Relaxed crystal structures

HfNb2O7 (I4mm), relaxed in r2SCAN+rVV10:
{"group": "I4mm", "cell": {"a": 5.228, "c": 9.342}, "sites": [["Hf", "2a", 0, 0, 0], ["Nb", "4b", 0, 0.5, 0.2096], ["O", "2a", 0, 0, 0.7992], ["O", "4b", 0, 0.5, 0.3995], ["O", "8c", 0.2338, 0.2338, 0.1274]]}

HfNb2O7 (C2/c), relaxed in r2SCAN+rVV10:
{"group": "C2/c", "cell": {"a": 17.55, "b": 4.898, "c": 5.646, "beta": 89.21}, "sites": [["Hf", "4d", 0.25, 0.25, 0.5], ["Nb", "8f", 0.0977, 0.2483, 0.1614], ["O", "4e", 0, 0.1025, 0.25], ["O", "8f", 0.0753, 0.4485, 0.9048], ["O", "8f", 0.1439, 0.0596, 0.4977], ["O", "8f", 0.2063, 0.4195, 0.1938]]}

HfNb2O7 (Pnna), relaxed in r2SCAN+rVV10:
{"group": "Pnna", "cell": {"a": 5.696, "b": 17.566, "c": 4.858}, "sites": [["Hf", "4d", 0.5242, 0.25, 0.25], ["Nb", "8e", 0.1762, 0.0977, 0.2514], ["O", "4c", 0.25, 0, 0.0946], ["O", "8e", 0.935, 0.0725, 0.4698], ["O", "8e", 0.4889, 0.148, 0.0336], ["O", "8e", 0.2291, 0.2014, 0.4548]]}

HfNb2O7 (Cm), relaxed in r2SCAN+rVV10:
{"group": "Cm", "cell": {"a": 20.78, "b": 3.852, "c": 12.096, "beta": 119.58}, "sites": [["Nb", "2a", 0, 0, 0], ["Nb", "2a", 0.1829, 0, -0.0006], ["Nb", "2a", 0.8176, 0, 0.0027], ["Nb", "2a", 0.103, 0, 0.3625], ["Nb", "2a", 0.8916, 0, 0.6318], ["Hf", "2a", 0.2882, 0, 0.3653], ["Nb", "2a", 0.7076, 0, 0.6315], ["Hf", "2a", 0.9196, 0, 0.3665], ["Hf", "2a", 0.0772, 0, 0.6345], ["O", "2a", 0.4959, 0, -0.0048], ["O", "2a", 0.7094, 0, -0.0014], ["O", "2a", 0.2878, 0, -0.0114], ["O", "2a", 0.62, 0, 0.4143], ["O", "2a", 0.372, 0, 0.5865], ["O", "2a", 0.8246, 0, 0.4087], ["O", "2a", 0.1752, 0, 0.5942], ["O", "2a", 0.3942, 0, 0.3686], ["O", "2a", 0.6034, 0, 0.6275], ["O", "2a", 0.0416, 0, 0.1907], ["O", "2a", 0.9485, 0, 0.8015], ["O", "2a", 0.0957, 0, 0.0125], ["O", "2a", 0.897, 0, -0.0236], ["O", "2a", 0.2411, 0, 0.1827], ["O", "2a", 0.7523, 0, 0.7999], ["O", "2a", 0.8727, 0, 0.1778], ["O", "2a", 0.1232, 0, 0.819], ["O", "2a", 0.1972, 0, 0.3789], ["O", "2a", 0.7891, 0, 0.6074], ["O", "2a", 0.0273, 0, 0.4237], ["O", "2a", 0.9687, 0, 0.5794]]}

HfNb2O7 (P21/c), relaxed in r2SCAN+rVV10:
{"group": "P2_1/c", "cell": {"a": 17.367, "b": 4.983, "c": 5.437, "beta": 85.92}, "sites": [["Hf", "4e", 0.4331, 0.0299, 0.2486], ["Nb", "4e", 0.0782, 0.9907, 0.1685], ["Nb", "4e", 0.2747, 0.9883, 0.9205], ["O", "4e", 0.032, 0.8234, 0.8368], ["O", "4e", 0.0998, 0.1936, 0.429], ["O", "4e", 0.1775, 0.8509, 0.0594], ["O", "4e", 0.2515, 0.1902, 0.6634], ["O", "4e", 0.3282, 0.8152, 0.2528], ["O", "4e", 0.3796, 0.1643, 0.931], ["O", "4e", 0.4832, 0.755, 0.4767]]}

HfNb2O7 (P21/c), relaxed in r2SCAN+rVV10:
{"group": "P2_1/c", "cell": {"a": 34.797, "b": 4.982, "c": 5.441, "beta": 85.83}, "sites": [["Hf", "4e", 0.3935, 0.5325, 0.8614], ["Hf", "4e", 0.4601, 0.4639, 0.3538], ["Nb", "4e", 0.0389, 0.9915, 0.1685], ["Nb", "4e", 0.1384, 0.5087, 0.4467], ["Nb", "4e", 0.2163, 0.4909, 0.7835], ["Nb", "4e", 0.3143, 0.4874, 0.5336], ["O", "4e", 0.016, 0.8238, 0.8364], ["O", "4e", 0.0498, 0.1915, 0.4301], ["O", "4e", 0.0886, 0.8568, 0.0575], ["O", "4e", 0.1275, 0.3084, 0.1854], ["O", "4e", 0.1613, 0.6762, 0.7786], ["O", "4e", 0.1933, 0.3232, 0.4517], ["O", "4e", 0.2271, 0.6936, 0.0436], ["O", "4e", 0.2658, 0.3505, 0.6737], ["O", "4e", 0.3029, 0.6904, 0.2772], ["O", "4e", 0.3412, 0.3152, 0.8656], ["O", "4e", 0.3668, 0.6628, 0.5435], ["O", "4e", 0.4191, 0.2603, 0.0924], ["O", "4e", 0.4351, 0.7525, 0.1346], ["O", "4e", 0.4913, 0.3039, 0.6442]]}

HfNb2O7 (Ima2), relaxed in r2SCAN+rVV10:
{"group": "Ima2", "cell": {"a": 17.712, "b": 4.829, "c": 5.714}, "sites": [["Hf", "4a", 0, 0, 0], ["Nb", "8c", 0.1512, 0.0021, 0.3451], ["O", "4b", 0.25, 0.657, 0.8061], ["O", "8c", 0.0481, 0.2076, 0.2932], ["O", "8c", 0.1008, 0.724, 0.541], ["O", "8c", 0.176, 0.2384, 0.5763]]}

HfNb2O7 (Pnma), relaxed in r2SCAN+rVV10:
{"group": "Pnma", "cell": {"a": 5.644, "b": 17.755, "c": 4.89}, "sites": [["Hf", "4a", 0, 0, 0], ["Nb", "8d", 0.659, 0.8491, 0.9982], ["O", "4c", 0.7162, 0.75, 0.8568], ["O", "8d", 0.402, 0.828, 0.2041], ["O", "8d", 0.9917, 0.8946, 0.8087], ["O", "8d", 0.6917, 0.9571, 0.1692]]}

HfNb2O7 (C2/c), relaxed in r2SCAN:
{"group": "C2/c", "cell": {"a": 17.613, "b": 4.915, "c": 5.675, "beta": 88.89}, "sites": [["Hf", "4d", 0.25, 0.25, 0.5], ["Nb", "8f", 0.0982, 0.2489, 0.1638], ["O", "4e", 0, 0.1078, 0.25], ["O", "8f", 0.0762, 0.4509, 0.9107], ["O", "8f", 0.1442, 0.0578, 0.4995], ["O", "8f", 0.2064, 0.4209, 0.1963]]}

HfNb2O7 (P21/c), relaxed in r2SCAN+rVV10:
{"group": "P2_1/c", "cell": {"a": 17.605, "b": 4.884, "c": 5.639, "beta": 89.25}, "sites": [["Hf", "4e", 0.4241, 0.004, 0.3444], ["Nb", "4e", 0.0764, 0.9936, 0.1846], ["Nb", "4e", 0.2715, 0.9973, 0.0076], ["O", "4e", 0.0309, 0.8189, 0.8461], ["O", "4e", 0.0985, 0.1959, 0.4409], ["O", "4e", 0.1741, 0.8517, 0.0962], ["O", "4e", 0.2493, 0.1987, 0.7508], ["O", "4e", 0.3182, 0.8092, 0.3435], ["O", "4e", 0.3798, 0.1701, 0.0391], ["O", "4e", 0.4688, 0.8173, 0.6443]]}

HfNb2O7 (P-1), relaxed in r2SCAN+rVV10:
{"group": "P-1", "cell": {"a": 4.801, "b": 5.257, "c": 16.104, "alpha": 97.85, "beta": 90.29, "gamma": 90.04}, "sites": [["Hf", "2i", 0.0099, 0.3725, 0.2492], ["Hf", "2i", 0.0173, 0.7248, 0.0878], ["Nb", "2i", 0.0169, 0.8479, 0.4077], ["Nb", "2i", 0.482, 0.2192, 0.088], ["Nb", "2i", 0.488, 0.347, 0.4057], ["Nb", "2i", 0.4893, 0.8784, 0.25], ["O", "2i", 0.1585, 0.5026, 0.6138], ["O", "2i", 0.1625, 0.1525, 0.477], ["O", "2i", 0.1583, 0.2595, 0.737], ["O", "2i", 0.1878, 0.1016, 0.3268], ["O", "2i", 0.1939, 0.0678, 0.1657], ["O", "2i", 0.197, 0.5934, 0.87], ["O", "2i", 0.2276, 0.3866, 0.0197], ["O", "2i", 0.2814, 0.8929, 0.011], ["O", "2i", 0.2952, 0.5723, 0.1723], ["O", "2i", 0.3019, 0.6192, 0.328], ["O", "2i", 0.3343, 0.6491, 0.4775], ["O", "2i", 0.338, 0.0883, 0.8663], ["O", "2i", 0.3452, 1.0034, 0.6113], ["O", "2i", 0.3843, 0.7635, 0.7332]]}

Nb2O5 (C2/c), relaxed in r2SCAN+rVV10:
{"group": "C2/c", "cell": {"a": 11.311, "b": 4.697, "c": 5.217, "beta": 82.73}, "sites": [["Nb", "8f", 0.1165, 0.2679, 0.4207], ["O", "4e", 0, 0.5539, 0.25], ["O", "8f", 0.2158, 0.4142, 0.6717], ["O", "8f", 0.4094, 0.4072, 0.915]]}
